Relaxed surfaces of Ta12N10Au9Pd (Pmm2)

Miller indices refer to the conventional cell with roughly a = 2.9 Å, b = 28.3 Å, c = 5.1 Å. A slab's termination, or an adsorbate's site, needn't be the most stable one. Unless it was free, the lattice is the bulk crystal's, which may come from another functional.

A (010) slab (9 Au, 10 N, 1 Pd and 12 Ta atoms), relaxed in RPBE with the first 16 atoms held:
32
Lattice="2.975 0 0 0 5.1441 0 0 0 41.267" pbc="T T F"
Au 1.488 2.564 6.155
Pd 0 5.142 6.28
Au 0 1.712 8.583
Au 1.488 4.283 8.576
Au 1.488 0.854 11.022
Au 0 3.423 11.014
Ta 1.488 2.572 13.29
Ta 0 5.143 13.293
N 1.488 0.856 14.761
N 0 3.428 14.76
Ta 1.488 2.571 16.2
Ta 0 5.143 16.2
N 1.488 0.856 17.658
N 0 3.428 17.658
Ta 1.488 2.571 19.112
Ta 0 5.143 19.112
N 1.488 0.856 20.57
N 0 3.428 20.57
Ta 1.488 2.57 22.021
Ta 0 5.142 22.021
N 1.488 0.855 23.481
N 0 3.427 23.481
Ta 1.488 2.569 24.933
Ta 0 5.141 24.933
N 1.488 0.854 26.383
N 0 3.426 26.383
Ta 1.488 2.568 27.843
Ta 0 5.14 27.843
Au 1.488 0.85 30.109
Au 0 3.423 30.109
Au 0 1.707 32.539
Au 1.488 4.279 32.539

A (010) slab with H added as an adsorbate (36 Au, 1 H, 40 N, 4 Pd and 48 Ta atoms), relaxed in RPBE with the first 64 atoms held:
129
Lattice="5.95 5.1441 0 -5.95 5.1441 0 0 0 41.267" pbc="T T F"
Au 0 1.713 6.237
Au -4.463 4.285 6.236
Au -1.488 4.285 6.236
Au 1.488 4.285 6.236
Au 4.463 4.285 6.236
Au -2.975 6.857 6.237
Au 0 6.857 6.237
Au 2.975 6.857 6.237
Au -2.975 3.428 8.663
Au 0 3.428 8.663
Au 2.975 3.428 8.663
Au -4.463 6 8.664
Au -1.488 6 8.664
Au 1.488 6 8.664
Au 4.463 6 8.664
Au 0 8.572 8.663
Ta -1.488 2.572 10.926
Ta 1.488 2.572 10.926
Ta -2.975 5.143 10.928
Ta 0 5.143 10.928
Ta 2.975 5.143 10.928
Ta -1.488 7.716 10.926
Ta 1.488 7.716 10.926
Ta 0 10.287 10.928
N -2.975 3.428 12.396
N 0 3.428 12.396
N 2.975 3.428 12.396
N -4.463 6 12.396
N -1.488 6 12.396
N 1.488 6 12.396
N 4.463 6 12.396
N 0 8.572 12.396
Ta 0 -0.001 13.836
Ta -1.488 2.571 13.835
Ta 1.488 2.571 13.835
Ta -2.975 5.143 13.836
Ta 0 5.143 13.836
Ta 2.975 5.143 13.836
Ta -1.488 7.715 13.835
Ta 1.488 7.715 13.835
N -2.975 3.428 15.293
N 0 3.428 15.293
N 2.975 3.428 15.293
N -4.463 6 15.293
N -1.488 6 15.293
N 1.488 6 15.293
N 4.463 6 15.293
N 0 8.572 15.293
Ta 0 -0.001 16.747
Ta -1.488 2.571 16.747
Ta 1.488 2.571 16.747
Ta -2.975 5.143 16.747
Ta 0 5.143 16.747
Ta 2.975 5.143 16.747
Ta -1.488 7.715 16.747
Ta 1.488 7.715 16.747
N -2.975 3.428 18.201
N 0 3.428 18.201
N 2.975 3.428 18.201
N -4.463 6 18.201
N -1.488 6 18.201
N 1.488 6 18.201
N 4.463 6 18.201
N 0 8.572 18.201
Ta 0 -0.001 19.657
Ta -1.488 2.571 19.657
Ta 1.488 2.571 19.657
Ta -2.975 5.143 19.657
Ta 0 5.143 19.657
Ta 2.975 5.143 19.657
Ta -1.487 7.715 19.657
Ta 1.488 7.715 19.657
N -2.975 3.429 21.11
N 0 3.429 21.11
N 2.975 3.429 21.11
N -4.463 6.001 21.11
N -1.487 6.001 21.11
N 1.488 6.001 21.11
N 4.463 6.001 21.11
N 0 8.573 21.11
Ta 0 0 22.571
Ta -1.488 2.572 22.571
Ta 1.488 2.572 22.57
Ta -2.975 5.144 22.571
Ta 0 5.144 22.57
Ta 2.975 5.144 22.57
Ta -1.487 7.716 22.571
Ta 1.488 7.716 22.57
N -2.975 3.427 24.009
N -0.001 3.428 24.008
N 2.976 3.428 24.008
N -4.463 6.002 24.009
N -1.487 6.002 24.009
N 1.488 6 24.007
N 4.462 6.002 24.009
N 0 8.571 24.009
Ta 0 0 25.477
Ta -1.488 2.574 25.482
Ta 1.488 2.574 25.478
Ta -2.975 5.144 25.477
Ta 0.002 5.144 25.48
Ta 2.973 5.144 25.48
Ta -1.487 7.718 25.482
Ta 1.488 7.715 25.48
Au -4.463 5.995 27.748
Au 1.488 5.996 27.75
Au -2.975 3.421 27.759
Au 0.002 3.422 27.757
Au 2.973 3.422 27.757
Au -1.483 5.996 27.751
Au 4.458 5.996 27.751
Au 0 8.565 27.759
Au 0 1.701 30.187
Au -4.463 4.282 30.207
Au -1.482 4.276 30.197
Au 1.488 4.276 30.202
Au 4.457 4.276 30.197
Au -2.975 6.845 30.187
Au -0.002 6.848 30.188
Au 2.977 6.848 30.188
Pd -2.959 5.145 32.539
Pd -0.003 5.132 32.498
Pd 2.978 5.132 32.498
Pd 5.934 5.145 32.539
Au -1.508 2.573 32.614
Au -1.467 7.717 32.614
Au 1.488 7.684 32.617
Au 1.488 2.624 32.653
H -4.463 5.867 33.157

A (010) slab with H added as an adsorbate (36 Au, 1 H, 40 N, 4 Pd and 48 Ta atoms), relaxed in RPBE with the first 64 atoms held:
129
Lattice="5.95 5.1441 0 -5.95 5.1441 0 0 0 41.267" pbc="T T F"
Au 0 1.713 6.237
Au -4.463 4.285 6.236
Au -1.488 4.285 6.236
Au 1.488 4.285 6.236
Au 4.463 4.285 6.236
Au -2.975 6.857 6.237
Au 0 6.857 6.237
Au 2.975 6.857 6.237
Au -2.975 3.428 8.663
Au 0 3.428 8.663
Au 2.975 3.428 8.663
Au -4.463 6 8.664
Au -1.488 6 8.664
Au 1.488 6 8.664
Au 4.463 6 8.664
Au 0 8.572 8.663
Ta -1.488 2.572 10.926
Ta 1.488 2.572 10.926
Ta -2.975 5.143 10.928
Ta 0 5.143 10.928
Ta 2.975 5.143 10.928
Ta -1.488 7.716 10.926
Ta 1.488 7.716 10.926
Ta 0 10.287 10.928
N -2.975 3.428 12.396
N 0 3.428 12.396
N 2.975 3.428 12.396
N -4.463 6 12.396
N -1.488 6 12.396
N 1.488 6 12.396
N 4.463 6 12.396
N 0 8.572 12.396
Ta 0 -0.001 13.836
Ta -1.488 2.571 13.835
Ta 1.488 2.571 13.835
Ta -2.975 5.143 13.836
Ta 0 5.143 13.836
Ta 2.975 5.143 13.836
Ta -1.488 7.715 13.835
Ta 1.488 7.715 13.835
N -2.975 3.428 15.293
N 0 3.428 15.293
N 2.975 3.428 15.293
N -4.463 6 15.293
N -1.488 6 15.293
N 1.488 6 15.293
N 4.463 6 15.293
N 0 8.572 15.293
Ta 0 -0.001 16.747
Ta -1.488 2.571 16.747
Ta 1.488 2.571 16.747
Ta -2.975 5.143 16.747
Ta 0 5.143 16.747
Ta 2.975 5.143 16.747
Ta -1.488 7.715 16.747
Ta 1.488 7.715 16.747
N -2.975 3.428 18.201
N 0 3.428 18.201
N 2.975 3.428 18.201
N -4.463 6 18.201
N -1.488 6 18.201
N 1.488 6 18.201
N 4.463 6 18.201
N 0 8.572 18.201
Ta -1.488 2.571 19.656
Ta 1.488 2.571 19.656
Ta -2.975 5.143 19.656
Ta 0 5.143 19.656
Ta 2.975 5.143 19.656
Ta -1.487 7.715 19.656
Ta 1.488 7.715 19.657
Ta 0 10.287 19.656
N -2.975 3.427 21.109
N 0 3.427 21.109
N 2.975 3.427 21.109
N -4.463 5.999 21.109
N -1.487 6 21.109
N 1.488 6 21.109
N 4.462 6 21.109
N 0 8.571 21.109
Ta -1.488 2.57 22.568
Ta 1.488 2.57 22.568
Ta -2.975 5.142 22.568
Ta 0 5.142 22.568
Ta 2.975 5.142 22.568
Ta -1.487 7.714 22.568
Ta 1.488 7.714 22.569
Ta 0 10.286 22.568
N -2.975 3.426 24.007
N -0.001 3.426 24.006
N 2.976 3.426 24.006
N -4.463 5.998 24.007
N -1.487 5.998 24.005
N 1.488 5.998 24.005
N 4.462 5.998 24.005
N 0 8.57 24.007
Ta -1.487 2.569 25.477
Ta 1.488 2.57 25.475
Ta -2.974 5.141 25.475
Ta 0.001 5.14 25.476
Ta 2.974 5.14 25.476
Ta -1.488 7.713 25.477
Ta 1.488 7.712 25.479
Ta -0.001 10.285 25.475
Au -4.463 5.996 27.74
Au -1.485 5.998 27.747
Au 1.488 5.994 27.75
Au 4.46 5.998 27.747
Au -2.976 3.418 27.754
Au 0.001 3.42 27.75
Au 2.974 3.42 27.75
Au 0.001 8.562 27.754
Au -0.004 1.683 30.181
Au -4.463 4.271 30.182
Au -1.479 4.262 30.188
Au 1.488 4.26 30.189
Au 4.454 4.262 30.188
Au -2.971 6.827 30.181
Au 0.002 6.839 30.192
Au 2.973 6.839 30.192
Pd -2.969 5.094 32.535
Pd 0.001 5.131 32.484
Pd 2.974 5.131 32.484
Pd -0.006 10.238 32.535
Au -1.459 2.524 32.607
Au 1.488 2.558 32.608
Au -1.516 7.668 32.607
Au 1.488 7.646 32.655
H -4.463 4.472 33.226

A (010) slab with H added as an adsorbate (36 Au, 1 H, 40 N, 4 Pd and 48 Ta atoms), relaxed in RPBE with the first 64 atoms held:
129
Lattice="5.95 5.1441 0 -5.95 5.1441 0 0 0 41.267" pbc="T T F"
Au 0 1.713 6.237
Au -4.463 4.285 6.236
Au -1.488 4.285 6.236
Au 1.488 4.285 6.236
Au 4.463 4.285 6.236
Au -2.975 6.857 6.237
Au 0 6.857 6.237
Au 2.975 6.857 6.237
Au -2.975 3.428 8.663
Au 0 3.428 8.663
Au 2.975 3.428 8.663
Au -4.463 6 8.664
Au -1.488 6 8.664
Au 1.488 6 8.664
Au 4.463 6 8.664
Au 0 8.572 8.663
Ta -1.488 2.572 10.926
Ta 1.488 2.572 10.926
Ta -2.975 5.143 10.928
Ta 0 5.143 10.928
Ta 2.975 5.143 10.928
Ta -1.488 7.716 10.926
Ta 1.488 7.716 10.926
Ta 0 10.287 10.928
N -2.975 3.428 12.396
N 0 3.428 12.396
N 2.975 3.428 12.396
N -4.463 6 12.396
N -1.488 6 12.396
N 1.488 6 12.396
N 4.463 6 12.396
N 0 8.572 12.396
Ta 0 -0.001 13.836
Ta -1.488 2.571 13.835
Ta 1.488 2.571 13.835
Ta -2.975 5.143 13.836
Ta 0 5.143 13.836
Ta 2.975 5.143 13.836
Ta -1.488 7.715 13.835
Ta 1.488 7.715 13.835
N -2.975 3.428 15.293
N 0 3.428 15.293
N 2.975 3.428 15.293
N -4.463 6 15.293
N -1.488 6 15.293
N 1.488 6 15.293
N 4.463 6 15.293
N 0 8.572 15.293
Ta 0 -0.001 16.747
Ta -1.488 2.571 16.747
Ta 1.488 2.571 16.747
Ta -2.975 5.143 16.747
Ta 0 5.143 16.747
Ta 2.975 5.143 16.747
Ta -1.488 7.715 16.747
Ta 1.488 7.715 16.747
N -2.975 3.428 18.201
N 0 3.428 18.201
N 2.975 3.428 18.201
N -4.463 6 18.201
N -1.488 6 18.201
N 1.488 6 18.201
N 4.463 6 18.201
N 0 8.572 18.201
Ta 0 -0.001 19.656
Ta -1.488 2.571 19.656
Ta 1.488 2.571 19.656
Ta -2.975 5.143 19.656
Ta 0 5.143 19.656
Ta 2.975 5.143 19.656
Ta -1.487 7.715 19.656
Ta 1.487 7.715 19.656
N -2.975 3.428 21.108
N 0 3.428 21.108
N 2.975 3.428 21.108
N -4.463 6 21.108
N -1.488 6 21.108
N 1.488 6 21.108
N 4.463 6 21.108
N 0 8.572 21.108
Ta 0 -0.001 22.566
Ta -1.487 2.571 22.567
Ta 1.487 2.571 22.567
Ta -2.975 5.144 22.567
Ta 0 5.143 22.567
Ta 2.975 5.144 22.567
Ta -1.488 7.715 22.567
Ta 1.488 7.715 22.567
N -2.975 3.428 24.004
N 0 3.428 24.006
N 2.975 3.428 24.004
N -4.463 6 24.004
N -1.488 5.999 24.006
N 1.488 5.999 24.006
N 4.463 6 24.004
N 0 8.571 24.005
Ta 0 0.001 25.474
Ta -1.49 2.57 25.475
Ta 1.49 2.57 25.475
Ta -2.978 5.141 25.473
Ta 0 5.142 25.472
Ta 2.978 5.141 25.473
Ta -1.487 7.717 25.476
Ta 1.487 7.717 25.476
Au -2.984 3.416 27.747
Au 2.984 3.416 27.747
Au -4.463 5.998 27.745
Au -1.49 5.999 27.74
Au 1.49 5.999 27.74
Au 4.463 5.998 27.745
Au 0 8.576 27.75
Au 0 3.42 27.752
Au 0 1.694 30.188
Au -4.459 4.267 30.197
Au -1.49 4.273 30.174
Au 1.49 4.273 30.174
Au 4.459 4.267 30.197
Au -2.98 6.845 30.186
Au 0 6.841 30.162
Au 2.98 6.845 30.186
Pd -2.961 5.114 32.497
Pd 0 5.107 32.508
Pd 2.961 5.114 32.497
Pd 0 10.258 32.488
Au -1.494 2.534 32.619
Au 1.494 2.534 32.619
Au -1.489 7.688 32.613
Au 1.489 7.688 32.613
H 0 5.12 34.051

A (010) slab with OH added as an adsorbate (36 Au, 1 H, 40 N, 1 O, 4 Pd and 48 Ta atoms), relaxed in RPBE with the first 64 atoms held:
130
Lattice="5.95 5.1441 0 -5.95 5.1441 0 0 0 41.267" pbc="T T F"
Au 0 1.713 6.237
Au -4.463 4.285 6.236
Au -1.488 4.285 6.236
Au 1.488 4.285 6.236
Au 4.463 4.285 6.236
Au -2.975 6.857 6.237
Au 0 6.857 6.237
Au 2.975 6.857 6.237
Au -2.975 3.428 8.663
Au 0 3.428 8.663
Au 2.975 3.428 8.663
Au -4.463 6 8.664
Au -1.488 6 8.664
Au 1.488 6 8.664
Au 4.463 6 8.664
Au 0 8.572 8.663
Ta -1.488 2.572 10.926
Ta 1.488 2.572 10.926
Ta -2.975 5.143 10.928
Ta 0 5.143 10.928
Ta 2.975 5.143 10.928
Ta -1.488 7.716 10.926
Ta 1.488 7.716 10.926
Ta 0 10.287 10.928
N -2.975 3.428 12.396
N 0 3.428 12.396
N 2.975 3.428 12.396
N -4.463 6 12.396
N -1.488 6 12.396
N 1.488 6 12.396
N 4.463 6 12.396
N 0 8.572 12.396
Ta 0 -0.001 13.836
Ta -1.488 2.571 13.835
Ta 1.488 2.571 13.835
Ta -2.975 5.143 13.836
Ta 0 5.143 13.836
Ta 2.975 5.143 13.836
Ta -1.488 7.715 13.835
Ta 1.488 7.715 13.835
N -2.975 3.428 15.293
N 0 3.428 15.293
N 2.975 3.428 15.293
N -4.463 6 15.293
N -1.488 6 15.293
N 1.488 6 15.293
N 4.463 6 15.293
N 0 8.572 15.293
Ta 0 -0.001 16.747
Ta -1.488 2.571 16.747
Ta 1.488 2.571 16.747
Ta -2.975 5.143 16.747
Ta 0 5.143 16.747
Ta 2.975 5.143 16.747
Ta -1.488 7.715 16.747
Ta 1.488 7.715 16.747
N -2.975 3.428 18.201
N 0 3.428 18.201
N 2.975 3.428 18.201
N -4.463 6 18.201
N -1.488 6 18.201
N 1.488 6 18.201
N 4.463 6 18.201
N 0 8.572 18.201
Ta -1.488 2.571 19.657
Ta 1.488 2.571 19.656
Ta -2.975 5.143 19.656
Ta 0 5.143 19.657
Ta 2.975 5.143 19.657
Ta -1.487 7.715 19.657
Ta 1.488 7.715 19.657
Ta 0 10.287 19.656
N -2.975 3.428 21.109
N 0 3.428 21.109
N 2.975 3.428 21.109
N -4.463 6 21.109
N -1.487 6 21.109
N 1.488 6 21.109
N 4.462 6 21.109
N 0 8.572 21.109
Ta -1.488 2.571 22.569
Ta 1.488 2.571 22.568
Ta -5.95 5.143 22.568
Ta -2.975 5.143 22.568
Ta 0 5.143 22.569
Ta 2.975 5.143 22.569
Ta -1.487 7.715 22.569
Ta 1.488 7.715 22.57
N -2.975 3.428 24.007
N -0.001 3.427 24.006
N 2.976 3.427 24.006
N -4.463 6 24.007
N -1.487 5.999 24.006
N 1.488 5.999 24.007
N 4.462 5.999 24.006
N 0 8.572 24.007
Ta -1.488 2.571 25.481
Ta 1.488 2.573 25.475
Ta -2.975 5.143 25.474
Ta 0.001 5.141 25.478
Ta 2.974 5.141 25.478
Ta 5.95 5.143 25.474
Ta -1.487 7.715 25.481
Ta 1.488 7.715 25.479
Au -4.463 5.999 27.742
Au -1.485 5.999 27.747
Au 1.488 5.996 27.737
Au 4.46 5.999 27.747
Au -2.975 3.421 27.758
Au -0.007 3.422 27.758
Au 2.982 3.422 27.758
Au 0 8.565 27.758
Au 0.003 1.687 30.186
Au -4.463 4.269 30.195
Au -1.514 4.27 30.232
Au 1.488 4.296 30.159
Au 4.49 4.27 30.232
Au -2.978 6.832 30.186
Au -0.021 6.834 30.168
Au 2.996 6.834 30.168
Au 1.488 2.666 32.549
Pd -0.032 5.102 32.493
Pd 3.007 5.102 32.493
Au -1.469 2.499 32.612
Pd -2.996 5.054 32.566
Au 1.488 7.539 32.552
Au -1.506 7.643 32.612
Pd 0.021 10.198 32.566
O -4.463 5.063 34.168
H -4.463 5.954 34.563

A (010) slab with OH added as an adsorbate (36 Au, 1 H, 40 N, 1 O, 4 Pd and 48 Ta atoms), relaxed in RPBE with the first 64 atoms held:
130
Lattice="5.95 5.1441 0 -5.95 5.1441 0 0 0 41.267" pbc="T T F"
Au 0 1.713 6.237
Au -4.463 4.285 6.236
Au -1.488 4.285 6.236
Au 1.488 4.285 6.236
Au 4.463 4.285 6.236
Au -2.975 6.857 6.237
Au 0 6.857 6.237
Au 2.975 6.857 6.237
Au -2.975 3.428 8.663
Au 0 3.428 8.663
Au 2.975 3.428 8.663
Au -4.463 6 8.664
Au -1.488 6 8.664
Au 1.488 6 8.664
Au 4.463 6 8.664
Au 0 8.572 8.663
Ta -1.488 2.572 10.926
Ta 1.488 2.572 10.926
Ta -2.975 5.143 10.928
Ta 0 5.143 10.928
Ta 2.975 5.143 10.928
Ta -1.488 7.716 10.926
Ta 1.488 7.716 10.926
Ta 0 10.287 10.928
N -2.975 3.428 12.396
N 0 3.428 12.396
N 2.975 3.428 12.396
N -4.463 6 12.396
N -1.488 6 12.396
N 1.488 6 12.396
N 4.463 6 12.396
N 0 8.572 12.396
Ta 0 -0.001 13.836
Ta -1.488 2.571 13.835
Ta 1.488 2.571 13.835
Ta -2.975 5.143 13.836
Ta 0 5.143 13.836
Ta 2.975 5.143 13.836
Ta -1.488 7.715 13.835
Ta 1.488 7.715 13.835
N -2.975 3.428 15.293
N 0 3.428 15.293
N 2.975 3.428 15.293
N -4.463 6 15.293
N -1.488 6 15.293
N 1.488 6 15.293
N 4.463 6 15.293
N 0 8.572 15.293
Ta 0 -0.001 16.747
Ta -1.488 2.571 16.747
Ta 1.488 2.571 16.747
Ta -2.975 5.143 16.747
Ta 0 5.143 16.747
Ta 2.975 5.143 16.747
Ta -1.488 7.715 16.747
Ta 1.488 7.715 16.747
N -2.975 3.428 18.201
N 0 3.428 18.201
N 2.975 3.428 18.201
N -4.463 6 18.201
N -1.488 6 18.201
N 1.488 6 18.201
N 4.463 6 18.201
N 0 8.572 18.201
Ta 0 -0.001 19.656
Ta -1.487 2.571 19.656
Ta 1.488 2.571 19.657
Ta -2.975 5.143 19.656
Ta 0 5.143 19.656
Ta 2.975 5.143 19.656
Ta -1.488 7.715 19.656
Ta 1.488 7.715 19.656
N -2.975 3.428 21.109
N 0 3.428 21.109
N 2.975 3.428 21.109
N -4.462 6.001 21.109
N -1.488 6.001 21.109
N 1.488 6.001 21.108
N 4.463 6.001 21.109
N 0 8.573 21.109
Ta 0 0 22.568
Ta -1.487 2.572 22.569
Ta 1.488 2.572 22.569
Ta -2.975 5.144 22.568
Ta 0 5.144 22.568
Ta 2.975 5.144 22.568
Ta -1.488 7.716 22.569
Ta 1.488 7.716 22.567
N -2.974 3.428 24.005
N 0 3.429 24.007
N 2.976 3.429 24.007
N -4.462 5.999 24.007
N -1.487 6 24.005
N 1.488 6.001 24.006
N 4.463 6 24.005
N -0.001 8.572 24.005
Ta -1.488 2.572 25.48
Ta 1.488 2.571 25.479
Ta -2.976 5.142 25.476
Ta 0 5.144 25.473
Ta 2.975 5.144 25.473
Ta -1.487 7.716 25.48
Ta 1.488 7.719 25.474
Ta 0.001 10.286 25.476
Au -4.462 5.994 27.736
Au -1.487 6 27.745
Au 1.488 6.002 27.741
Au 4.463 6 27.745
Au -2.967 3.423 27.757
Au 0 3.422 27.755
Au 2.975 3.422 27.755
Au -0.007 8.567 27.757
Au -0.021 1.694 30.161
Au -4.463 4.298 30.16
Au -1.461 4.274 30.229
Au 1.487 4.276 30.188
Au 4.435 4.275 30.229
Au -2.954 6.838 30.161
Au 0.005 6.839 30.19
Au 2.97 6.839 30.19
Pd -2.94 5.127 32.487
Pd 5.915 5.128 32.487
Au 1.488 2.415 32.551
Au -1.512 2.506 32.609
Pd 0.025 5.042 32.56
Pd 2.95 5.042 32.56
Au -1.463 7.65 32.609
Au 1.488 7.836 32.555
O 1.487 5.235 34.157
H 1.487 4.395 34.653

A (010) slab with OH added as an adsorbate (36 Au, 1 H, 40 N, 1 O, 4 Pd and 48 Ta atoms), relaxed in RPBE with the first 64 atoms held:
130
Lattice="5.95 5.1441 0 -5.95 5.1441 0 0 0 41.267" pbc="T T F"
Au 0 1.713 6.237
Au -4.463 4.285 6.236
Au -1.488 4.285 6.236
Au 1.488 4.285 6.236
Au 4.463 4.285 6.236
Au -2.975 6.857 6.237
Au 0 6.857 6.237
Au 2.975 6.857 6.237
Au -2.975 3.428 8.663
Au 0 3.428 8.663
Au 2.975 3.428 8.663
Au -4.463 6 8.664
Au -1.488 6 8.664
Au 1.488 6 8.664
Au 4.463 6 8.664
Au 0 8.572 8.663
Ta -1.488 2.572 10.926
Ta 1.488 2.572 10.926
Ta -2.975 5.143 10.928
Ta 0 5.143 10.928
Ta 2.975 5.143 10.928
Ta -1.488 7.716 10.926
Ta 1.488 7.716 10.926
Ta 0 10.287 10.928
N -2.975 3.428 12.396
N 0 3.428 12.396
N 2.975 3.428 12.396
N -4.463 6 12.396
N -1.488 6 12.396
N 1.488 6 12.396
N 4.463 6 12.396
N 0 8.572 12.396
Ta 0 -0.001 13.836
Ta -1.488 2.571 13.835
Ta 1.488 2.571 13.835
Ta -2.975 5.143 13.836
Ta 0 5.143 13.836
Ta 2.975 5.143 13.836
Ta -1.488 7.715 13.835
Ta 1.488 7.715 13.835
N -2.975 3.428 15.293
N 0 3.428 15.293
N 2.975 3.428 15.293
N -4.463 6 15.293
N -1.488 6 15.293
N 1.488 6 15.293
N 4.463 6 15.293
N 0 8.572 15.293
Ta 0 -0.001 16.747
Ta -1.488 2.571 16.747
Ta 1.488 2.571 16.747
Ta -2.975 5.143 16.747
Ta 0 5.143 16.747
Ta 2.975 5.143 16.747
Ta -1.488 7.715 16.747
Ta 1.488 7.715 16.747
N -2.975 3.428 18.201
N 0 3.428 18.201
N 2.975 3.428 18.201
N -4.463 6 18.201
N -1.488 6 18.201
N 1.488 6 18.201
N 4.463 6 18.201
N 0 8.572 18.201
Ta 0 -0.001 19.656
Ta -1.488 2.571 19.656
Ta 1.488 2.571 19.656
Ta -2.975 5.143 19.656
Ta 0 5.143 19.656
Ta 2.975 5.143 19.656
Ta -1.488 7.715 19.656
Ta 1.488 7.715 19.656
N -2.975 3.428 21.109
N 0 3.428 21.109
N 2.975 3.428 21.109
N -4.463 6 21.109
N -1.488 6 21.109
N 1.488 6 21.109
N 4.463 6 21.109
N 0 8.572 21.109
Ta -1.487 2.571 22.568
Ta 1.487 2.571 22.568
Ta -2.975 5.143 22.568
Ta 0 5.143 22.568
Ta 2.975 5.143 22.568
Ta -1.488 7.715 22.568
Ta 1.488 7.715 22.568
Ta 0 10.287 22.567
N -2.974 3.428 24.006
N 0 3.428 24.007
N 2.974 3.428 24.006
N -4.463 5.999 24.005
N -1.487 5.999 24.007
N 1.487 5.999 24.007
N 4.463 5.999 24.005
N 0 8.57 24.005
Ta -1.489 2.571 25.478
Ta 1.489 2.571 25.478
Ta -2.977 5.141 25.475
Ta 0 5.143 25.472
Ta 2.977 5.141 25.475
Ta -1.488 7.717 25.477
Ta 1.488 7.717 25.477
Ta 0 10.286 25.475
Au -4.464 5.997 27.74
Au -1.491 5.998 27.744
Au 1.491 5.998 27.744
Au 4.464 5.997 27.74
Au -2.973 3.419 27.753
Au 0 3.42 27.761
Au 2.973 3.419 27.753
Au 0 8.565 27.753
Au 0 1.691 30.18
Au -4.454 4.265 30.178
Au -1.47 4.28 30.215
Au 1.47 4.28 30.215
Au 4.454 4.265 30.178
Au -2.978 6.843 30.17
Au 0 6.828 30.184
Au 2.978 6.843 30.17
Pd -2.977 5.108 32.493
Pd 2.977 5.108 32.493
Pd 0 10.249 32.475
Au -1.506 2.489 32.595
Au 1.506 2.489 32.595
Pd 0 5.114 32.574
Au -1.501 7.714 32.589
Au 1.501 7.714 32.589
O 0 5.043 34.565
H 0 5.964 34.886
